Relaxed surfaces of MnGa3Ir2Rh2 (F-43m)

Miller indices refer to the conventional cell with roughly a = 12.1 Å. A slab's termination, or an adsorbate's site, needn't be the most stable one. Unless it was free, the lattice is the bulk crystal's, which may come from another functional.

A (110) slab (24 Ga, 16 Ir, 8 Mn and 16 Rh atoms, net moment 32.3 μB), relaxed in RPBE with the first 32 atoms held:
64
Lattice="8.6633 0 0 0 12.2517 0 0 0 20.8989" pbc="T T F"
Ga 4.332 1.532 5.821
Ga 0 7.719 5.817
Ga 4.332 10.605 5.756
Ga 0 10.773 5.785
Mn 0 1.533 5.875
Ga 0 4.493 5.872
Ga 4.332 4.661 5.898
Mn 4.332 7.693 5.866
Ir 2.215 3.074 6.097
Ir 6.448 3.074 6.097
Rh 2.09 6.123 6.074
Rh 6.573 6.123 6.074
Ir 2.132 9.199 6.11
Ir 6.531 9.199 6.11
Rh 2.226 12.233 6.098
Rh 6.437 12.233 6.098
Ir 4.332 0 8.147
Ga 2.105 1.574 8.147
Ga 6.558 1.574 8.147
Rh 4.332 3.005 8.147
Rh 0 3.063 8.147
Mn 2.165 4.594 8.147
Mn 6.498 4.594 8.147
Ir 4.332 6.126 8.147
Ir 0 6.179 8.147
Ga 2.227 7.614 8.147
Ga 6.436 7.614 8.147
Rh 0 9.189 8.147
Rh 4.332 9.246 8.147
Ga 2.165 10.72 8.147
Ga 6.498 10.72 8.147
Ir 0 12.199 8.147
Ga 0 4.567 10.233
Ga 4.332 4.621 10.232
Rh 2.169 12.249 10.233
Rh 6.494 12.249 10.233
Mn 0 1.537 10.308
Ga 4.332 1.55 10.257
Ir 2.167 3.059 10.298
Ir 6.496 3.059 10.298
Rh 2.165 6.132 10.275
Rh 6.499 6.132 10.275
Ga 0 7.641 10.258
Mn 4.332 7.665 10.312
Ir 2.165 9.189 10.264
Ir 6.498 9.189 10.264
Ga 4.332 10.675 10.343
Ga 0 10.756 10.341
Ir 0 0.06 12.344
Ir 4.332 0.064 12.28
Rh 4.332 3.105 12.324
Ir 0 6.093 12.307
Ir 4.332 6.102 12.331
Rh 0 9.116 12.296
Rh 0 3.1 12.356
Rh 4.332 9.124 12.382
Mn 2.171 10.746 12.54
Mn 6.493 10.746 12.54
Ga 2.151 1.48 12.593
Ga 6.512 1.48 12.593
Ga 2.182 7.658 12.593
Ga 6.481 7.658 12.593
Ga 2.165 4.625 12.652
Ga 6.498 4.625 12.652

A (110) slab with O added as an adsorbate (24 Ga, 16 Ir, 8 Mn, 1 O and 16 Rh atoms, net moment 32.4 μB), relaxed in RPBE with the first 32 atoms held:
65
Lattice="8.6633 0 0 0 12.2517 0 0 0 20.8989" pbc="T T F"
Ga 2.166 4.62 5.715
Ga 6.498 4.62 5.715
Ga 2.152 1.477 5.773
Ga 6.511 1.477 5.773
Ga 2.183 7.668 5.776
Ga 6.48 7.668 5.776
Mn 2.168 10.741 5.834
Mn 6.495 10.741 5.834
Ir 0 0.064 6.032
Rh 0 3.093 6.023
Rh 4.332 3.11 6.023
Ir 0 6.088 6.039
Ir 4.332 6.109 6.041
Rh 4.332 9.124 6.008
Ir 4.332 0.052 6.063
Rh 0 9.125 6.051
Ir 2.203 3.063 8.049
Ir 6.46 3.063 8.049
Rh 2.125 6.126 8.045
Rh 6.538 6.126 8.045
Ga 4.332 10.677 8.025
Ga 0 10.764 8.024
Rh 2.206 0 8.126
Rh 6.457 0 8.126
Mn 0 1.532 8.086
Ga 4.332 1.532 8.085
Ga 0 4.551 8.147
Ga 4.332 4.638 8.147
Ga 0 7.658 8.087
Mn 4.332 7.658 8.085
Ir 2.129 9.189 8.123
Ir 6.535 9.189 8.123
Ga 2.119 1.559 10.205
Ga 6.531 1.561 10.217
Rh 4.33 3.045 10.189
Rh 8.657 3.037 10.245
Mn 2.156 4.591 10.231
Mn 6.501 4.6 10.223
Ir 0 6.142 10.207
Ga 2.205 7.624 10.221
Ga 6.456 7.622 10.218
Rh 0.003 9.195 10.165
Rh 4.33 9.213 10.2
Ga 2.161 10.73 10.223
Ga 6.504 10.729 10.232
Ir 4.354 12.239 10.195
Ir 8.66 12.223 10.236
Ir 4.329 6.138 10.263
Ir 6.549 9.206 12.242
Rh 2.321 0.013 12.254
Rh 6.368 0.015 12.287
Ir 2.2 3.047 12.262
Ir 6.451 3.092 12.254
Rh 2.088 6.122 12.297
Rh 6.585 6.128 12.298
Ir 2.127 9.22 12.255
Mn 8.65 1.504 12.549
Ga 0.009 4.48 12.498
Ga 4.325 4.654 12.483
Ga 0.009 7.699 12.531
Mn 4.331 7.696 12.508
Ga 4.343 1.584 12.561
Ga 4.344 10.605 12.601
Ga 0.04 10.721 12.651
O 8.119 0.079 13.626

A (110) slab with O added as an adsorbate (24 Ga, 16 Ir, 8 Mn, 1 O and 16 Rh atoms, net moment 31.6 μB), relaxed in RPBE with the first 32 atoms held:
65
Lattice="8.6633 0 0 0 12.2517 0 0 0 20.8989" pbc="T T F"
Ga 4.332 1.532 5.821
Ga 0 7.719 5.817
Ga 4.332 10.605 5.756
Ga 0 10.773 5.785
Mn 0 1.533 5.875
Ga 0 4.493 5.872
Ga 4.332 4.661 5.898
Mn 4.332 7.693 5.866
Ir 2.215 3.074 6.097
Ir 6.448 3.074 6.097
Rh 2.09 6.123 6.074
Rh 6.573 6.123 6.074
Ir 2.132 9.199 6.11
Ir 6.531 9.199 6.11
Rh 2.226 12.233 6.098
Rh 6.437 12.233 6.098
Ir 4.332 0 8.147
Ga 2.105 1.574 8.147
Ga 6.558 1.574 8.147
Rh 4.332 3.005 8.147
Rh 0 3.063 8.147
Mn 2.165 4.594 8.147
Mn 6.498 4.594 8.147
Ir 4.332 6.126 8.147
Ir 0 6.179 8.147
Ga 2.227 7.614 8.147
Ga 6.436 7.614 8.147
Rh 0 9.189 8.147
Rh 4.332 9.246 8.147
Ga 2.165 10.72 8.147
Ga 6.498 10.72 8.147
Ir 0 12.199 8.147
Rh 2.161 0.008 10.245
Ga 4.332 1.55 10.242
Ga 0.002 4.57 10.23
Ga 4.333 4.62 10.234
Rh 6.503 12.233 10.245
Mn 0.005 1.525 10.328
Ir 2.161 3.061 10.298
Ir 6.499 3.06 10.3
Rh 2.163 6.122 10.278
Rh 6.507 6.127 10.273
Mn 4.334 7.657 10.293
Ga 8.661 7.659 10.283
Ir 2.156 9.167 10.265
Ir 6.506 9.193 10.276
Ga 0.017 10.75 10.281
Ga 4.325 10.669 10.358
Ir 4.37 0.094 12.276
Rh 4.31 3.09 12.322
Ir 0.002 6.102 12.31
Ir 4.33 6.119 12.325
Rh 0.043 9.246 12.344
Rh 8.662 3.096 12.356
Rh 4.357 9.056 12.375
Ir 0.046 12.177 12.378
Ga 6.551 1.499 12.543
Mn 2.293 10.728 12.55
Ga 2.137 1.442 12.589
Ga 2.184 4.63 12.641
Ga 6.474 4.62 12.636
Ga 6.52 7.638 12.582
Ga 2.16 7.668 12.62
Mn 6.408 10.711 12.574
O 7.849 10.787 13.682

A (110) slab (24 Ga, 16 Ir, 8 Mn and 16 Rh atoms, net moment 32.5 μB), relaxed in RPBE with the first 32 atoms held:
64
Lattice="8.6633 0 0 0 12.2517 0 0 0 20.8989" pbc="T T F"
Ga 2.166 4.62 5.715
Ga 6.498 4.62 5.715
Ga 2.152 1.477 5.773
Ga 6.511 1.477 5.773
Ga 2.183 7.668 5.776
Ga 6.48 7.668 5.776
Mn 2.168 10.741 5.834
Mn 6.495 10.741 5.834
Ir 0 0.064 6.032
Rh 0 3.093 6.023
Rh 4.332 3.11 6.023
Ir 0 6.088 6.039
Ir 4.332 6.109 6.041
Rh 4.332 9.124 6.008
Ir 4.332 0.052 6.063
Rh 0 9.125 6.051
Ir 2.203 3.063 8.049
Ir 6.46 3.063 8.049
Rh 2.125 6.126 8.045
Rh 6.538 6.126 8.045
Ga 4.332 10.677 8.025
Ga 0 10.764 8.024
Rh 2.206 0 8.126
Rh 6.457 0 8.126
Mn 0 1.532 8.086
Ga 4.332 1.532 8.085
Ga 0 4.551 8.147
Ga 4.332 4.638 8.147
Ga 0 7.658 8.087
Mn 4.332 7.658 8.085
Ir 2.129 9.189 8.123
Ir 6.535 9.189 8.123
Ga 2.13 1.56 10.219
Ga 6.533 1.56 10.22
Rh 0 3.043 10.23
Rh 4.331 3.043 10.191
Mn 2.161 4.597 10.232
Mn 6.502 4.597 10.231
Ir 0 6.14 10.206
Ga 2.205 7.626 10.224
Ga 6.458 7.626 10.224
Rh 0 9.2 10.169
Rh 4.332 9.218 10.196
Ga 2.166 10.72 10.225
Ga 6.497 10.72 10.224
Ir 0 12.232 10.228
Ir 4.331 12.246 10.185
Ir 4.332 6.142 10.263
Ir 2.221 3.071 12.272
Ir 6.443 3.073 12.271
Rh 2.082 6.131 12.302
Rh 6.583 6.128 12.3
Ir 2.128 9.203 12.257
Ir 6.537 9.204 12.255
Rh 2.239 12.231 12.268
Rh 6.426 12.228 12.268
Mn 0 1.534 12.503
Ga 4.334 1.533 12.55
Ga 0.001 4.487 12.503
Ga 4.331 4.66 12.483
Mn 4.333 7.703 12.514
Ga 0 7.727 12.553
Ga 4.332 10.601 12.615
Ga 0.001 10.777 12.582
